Relaxed surfaces of TiZr4N4 (C2/m)

Miller indices refer to the conventional cell with roughly a = 10.6 Å, b = 3.2 Å, c = 7.9 Å, beta = 120.0°. A slab's termination, or an adsorbate's site, needn't be the most stable one. Unless it was free, the lattice is the bulk crystal's, which may come from another functional.

A (31-2) slab (16 N, 4 Ti and 16 Zr atoms), relaxed in r2SCAN:
36
Lattice="7.1142 0 0 -0.0734 7.1731 0 0 0 21.9632" pbc="T T F"
N 2.08 0.74 7.459
N 0.64 5.058 7.527
Zr 2.688 5.852 7.495
N 4.962 6.467 7.514
Zr 4.356 1.326 7.648
N 6.393 2.139 7.628
Zr 1.31 2.81 7.642
Zr 5.698 4.396 7.693
Ti -0.055 7.155 7.795
N 7.063 0.046 9.791
Zr 2.141 0.724 9.777
N 4.359 1.465 9.793
N 1.321 2.851 9.783
Ti 6.415 2.157 9.914
Zr 3.537 3.522 9.927
N 5.696 4.255 9.862
Zr 0.681 5.041 9.889
Zr 4.904 6.46 9.895
Zr 1.4 2.933 12.036
Ti 5.637 4.298 12.049
Zr 4.256 1.414 12.074
N 6.356 2.2 12.101
Zr -0.04 7.168 12.068
N 3.616 3.604 12.181
N 0.578 4.99 12.17
Zr 2.797 5.731 12.187
N 4.988 6.408 12.172
Ti 4.919 6.473 14.168
Zr 6.354 2.059 14.271
Zr 3.628 3.645 14.321
N 5.659 4.316 14.336
Zr 0.582 5.129 14.315
N 4.297 1.397 14.436
N 7.016 7.161 14.45
Zr 2.249 0.603 14.469
N 2.857 5.715 14.504

A (31-2) slab with H added as an adsorbate (1 H, 16 N, 4 Ti and 16 Zr atoms), relaxed in r2SCAN with the first 18 atoms held:
37
Lattice="7.1142 0 0 -0.0734 7.1731 0 0 0 21.9632" pbc="T T F"
N 2.08 0.74 6.209
Zr 2.688 5.852 6.245
N 0.64 5.058 6.277
N 4.962 6.467 6.264
Zr 4.356 1.326 6.398
N 6.393 2.139 6.378
Zr 1.31 2.81 6.392
Zr 5.698 4.396 6.443
Ti -0.055 7.155 6.545
N 7.063 0.046 8.541
Zr 2.141 0.724 8.527
N 4.359 1.465 8.543
N 1.321 2.851 8.533
N 5.696 4.255 8.612
Zr 0.681 5.041 8.639
Zr 4.904 6.46 8.645
Ti 6.415 2.157 8.664
Zr 3.537 3.522 8.677
Zr 4.255 1.413 10.818
N 6.353 2.206 10.848
Zr 1.405 2.927 10.781
Ti 5.635 4.307 10.795
Zr -0.031 7.169 10.82
N 3.619 3.61 10.93
N 0.579 4.987 10.921
Zr 2.796 5.737 10.938
N 4.991 6.417 10.926
Ti 4.917 6.486 12.919
Zr 6.36 2.064 13.014
H 1.365 2.91 12.995
Zr 3.643 3.649 13.071
N 5.66 4.318 13.083
Zr 0.587 5.136 13.061
Zr 2.245 0.605 13.204
N 4.303 1.39 13.184
N 7.005 7.159 13.206
N 2.87 5.713 13.256

A (31-2) slab with H added as an adsorbate (1 H, 16 N, 4 Ti and 16 Zr atoms), relaxed in r2SCAN with the first 18 atoms held:
37
Lattice="7.1142 0 0 -0.0734 7.1731 0 0 0 21.9632" pbc="T T F"
N 2.08 0.74 6.209
Zr 2.688 5.852 6.245
N 0.64 5.058 6.277
N 4.962 6.467 6.264
Zr 4.356 1.326 6.398
N 6.393 2.139 6.378
Zr 1.31 2.81 6.392
Zr 5.698 4.396 6.443
Ti -0.055 7.155 6.545
N 7.063 0.046 8.541
Zr 2.141 0.724 8.527
N 4.359 1.465 8.543
N 1.321 2.851 8.533
N 5.696 4.255 8.612
Zr 0.681 5.041 8.639
Zr 4.904 6.46 8.645
Ti 6.415 2.157 8.664
Zr 3.537 3.522 8.677
Zr 0.046 0.003 10.819
Zr 4.241 1.403 10.83
Zr 1.402 2.938 10.771
Ti 5.64 4.292 10.81
N 6.355 2.194 10.859
N 3.622 3.599 10.936
N 0.576 4.994 10.916
N 4.993 6.413 10.924
Zr 2.794 5.726 10.955
Ti 4.89 6.481 12.917
Zr 6.415 2.049 13.046
Zr 3.656 3.617 13.071
N 5.661 4.313 13.075
Zr 0.588 5.13 13.05
N 4.302 1.396 13.203
N 6.99 7.115 13.171
Zr 2.213 0.618 13.273
N 2.856 5.698 13.289
H 1.167 2.377 14.129
